Relaxed surfaces of Cu15Sb4BTe20 (I-4)

Miller indices refer to the conventional cell with roughly a = 13.4 Å, c = 12.0 Å. A slab's termination, or an adsorbate's site, needn't be the most stable one. Unless it was free, the lattice is the bulk crystal's, which may come from another functional.

A (101) slab (1 B, 15 Cu, 4 Sb and 20 Te atoms), relaxed in r2SCAN with the first 21 atoms held:
40
Lattice="11.2331 0 0 -3.1305 10.7881 0 0 0 23.0254" pbc="T T F"
Te 7.256 10.712 5.811
Te -1.356 7.407 6.517
Te 0.954 3.605 7.037
Sb 9.556 4.546 6.979
Cu 7.717 8.645 7.095
Te -0.057 10.642 7.173
Cu 0.815 1.035 7.455
Cu 9.614 1.15 7.825
Te 2.157 7.625 7.859
B 0.041 8.454 7.998
Te 4.769 4.221 8.059
Cu 2.381 5.138 8.493
Te 7.314 0.487 8.594
Sb 4.704 1.541 8.891
Te 6.128 7.792 8.895
Cu 3.841 8.874 9.372
Te 8.7 4.359 9.664
Cu 6.363 5.4 9.777
Te -0.08 1.073 9.937
Cu 8.747 1.867 10.182
Te -0.492 8.145 10.169
Sb 7.962 9.085 10.79
Te 1.502 4.689 10.918
Cu -0.834 5.733 11.005
Te 3.761 1.351 11.672
Cu 3.351 6.191 11.696
Te 3.061 8.693 11.761
Cu 1.3 2.318 11.901
Cu 0.679 9.583 11.935
Cu 5.706 2.834 12.302
Te 5.653 5.338 12.252
Te 7.882 1.583 12.557
Cu 4.797 9.926 13.044
Sb 10.304 3.033 13.209
Cu 7.191 7.071 13.332
Te -1.65 6.265 13.373
Cu 8.115 9.436 13.568
Te -0.65 8.796 13.961
Te 0.708 1.065 14.153
Te 6.017 8.72 14.77
